Relaxed surfaces of Ga3Mn4Fe2 (I4/mmm)

Miller indices refer to the conventional cell with roughly a = 2.7 Å, c = 31.8 Å. A slab's termination, or an adsorbate's site, needn't be the most stable one. Unless it was free, the lattice is the bulk crystal's, which may come from another functional.

A (107) slab (10 Fe, 15 Ga and 20 Mn atoms), relaxed in r2SCAN:
45
Lattice="2.7322 0 0 -1.3661 19.0994 0 0 0 25.8832" pbc="T T F"
Mn 0 6.095 7.178
Ga 0 1.789 7.453
Fe 1.366 3.932 7.686
Mn 0 18.608 7.824
Ga 1.366 16.315 7.934
Mn 0 14.008 8.357
Ga 1.366 11.674 8.536
Mn 1.366 7.294 9.234
Fe 0 9.53 9.23
Mn 0 4.95 9.625
Fe 1.366 2.637 9.818
Ga 0 0.446 9.976
Mn 0 17.268 10.264
Ga 1.366 15.016 10.467
Mn 0 12.754 10.851
Ga 1.366 10.512 11.157
Fe 0 8.25 11.396
Mn 1.366 5.978 11.679
Mn 0 3.561 11.902
Fe 1.366 1.283 12.107
Ga 1.366 18.17 12.387
Mn 0 15.87 12.613
Ga 1.366 13.629 12.942
Mn 0 11.387 13.273
Ga 1.366 9.088 13.499
Fe 0 6.876 13.78
Mn 1.366 4.597 13.985
Mn 0 2.18 14.208
Fe 0 19.008 14.49
Ga 1.366 16.745 14.729
Mn 0 14.503 15.034
Ga 1.366 12.242 15.418
Mn 0 9.989 15.622
Ga 1.366 7.712 15.911
Fe 0 5.521 16.069
Mn 1.366 3.208 16.262
Mn 0 0.864 16.652
Fe 0 17.728 16.656
Ga 1.366 15.583 17.349
Mn 0 13.249 17.528
Ga 1.366 10.942 17.952
Mn 0 8.65 18.062
Fe 0 4.226 18.201
Ga 1.366 6.369 18.434
Mn 1.366 2.063 18.708

A (105) slab (10 Fe, 15 Ga and 20 Mn atoms), relaxed in r2SCAN:
45
Lattice="2.7322 0 0 -1.3661 17.8884 0 0 0 27.778" pbc="T T F"
Ga 0 0.231 7.547
Fe 1.366 2.4 7.519
Mn 0 15.882 8.124
Ga 1.366 13.618 8.547
Mn 1.366 6.07 8.729
Mn 0 3.766 9.215
Mn 0 11.415 9.281
Fe 1.366 1.416 9.738
Ga 1.366 9.153 9.7
Ga 1.366 17.115 10.139
Fe 0 7.165 10.625
Mn 0 14.85 10.707
Mn 1.366 4.97 11.221
Ga 1.366 12.642 11.262
Mn 0 2.625 11.658
Mn 0 10.421 11.917
Fe 1.366 0.354 12.139
Ga 1.366 8.227 12.532
Ga 1.366 16.041 12.653
Fe 0 6.076 13.24
Mn 0 13.824 13.272
Mn 1.366 3.847 13.67
Ga 1.366 11.631 13.891
Mn 0 1.524 14.107
Mn 0 9.437 14.51
Fe 0 17.184 14.536
Ga 1.366 7.219 15.125
Ga 1.366 15.037 15.25
Fe 0 5.017 15.637
Mn 0 12.84 15.865
Mn 1.366 2.745 16.118
Ga 1.366 10.619 16.52
Mn 0 0.398 16.555
Mn 0 8.409 17.073
Fe 0 16.093 17.159
Ga 1.366 6.143 17.638
Fe 0 3.953 18.039
Ga 1.366 14.105 18.084
Mn 0 11.843 18.501
Mn 1.366 1.604 18.56
Mn 1.366 17.193 19.051
Ga 1.366 9.64 19.234
Mn 0 7.375 19.654
Ga 1.366 5.137 20.23
Fe 0 2.968 20.258

A (110) slab (12 Fe, 18 Ga and 24 Mn atoms), relaxed in r2SCAN:
54
Lattice="3.8639 0 0 -1.932 16.533 0 0 0 23.9399" pbc="T T F"
Ga 0 0.001 6.888
Mn 1.932 1.941 6.923
Mn 0 14.593 6.923
Ga 0 3.818 7.013
Ga 1.932 12.716 7.013
Mn 0 7.243 7.238
Mn 1.932 9.291 7.239
Fe 1.932 5.41 7.519
Fe 0 11.123 7.52
Ga 1.932 0.001 8.887
Mn 0 1.777 8.972
Mn 1.932 14.757 8.972
Ga 1.932 3.558 9.123
Ga 0 12.976 9.123
Fe 0 5.397 9.213
Mn 1.932 7.331 9.153
Mn 0 9.202 9.153
Fe 1.932 11.136 9.214
Ga 0 0.001 10.946
Mn 1.932 1.734 10.993
Ga 0 3.579 11.022
Fe 1.932 5.424 11.021
Mn 0 7.286 11.041
Mn 1.932 9.247 11.042
Fe 0 11.109 11.021
Ga 1.932 12.955 11.022
Mn 0 14.8 10.993
Mn 0 1.734 12.947
Ga 1.932 3.579 12.918
Fe 0 5.424 12.919
Mn 1.932 7.286 12.898
Mn 0 9.247 12.898
Fe 1.932 11.109 12.919
Ga 0 12.955 12.918
Mn 1.932 14.8 12.947
Ga 1.932 0.001 12.994
Fe 1.932 5.397 14.727
Fe 0 11.136 14.726
Ga 0 3.558 14.817
Mn 0 7.331 14.787
Mn 1.932 9.202 14.787
Ga 1.932 12.976 14.817
Mn 1.932 1.777 14.968
Mn 0 14.757 14.968
Ga 0 0.001 15.053
Fe 0 5.41 16.421
Fe 1.932 11.123 16.419
Mn 1.932 7.243 16.702
Mn 0 9.291 16.701
Ga 1.932 3.818 16.927
Ga 0 12.716 16.927
Mn 0 1.941 17.017
Mn 1.932 14.593 17.016
Ga 1.932 0.001 17.052
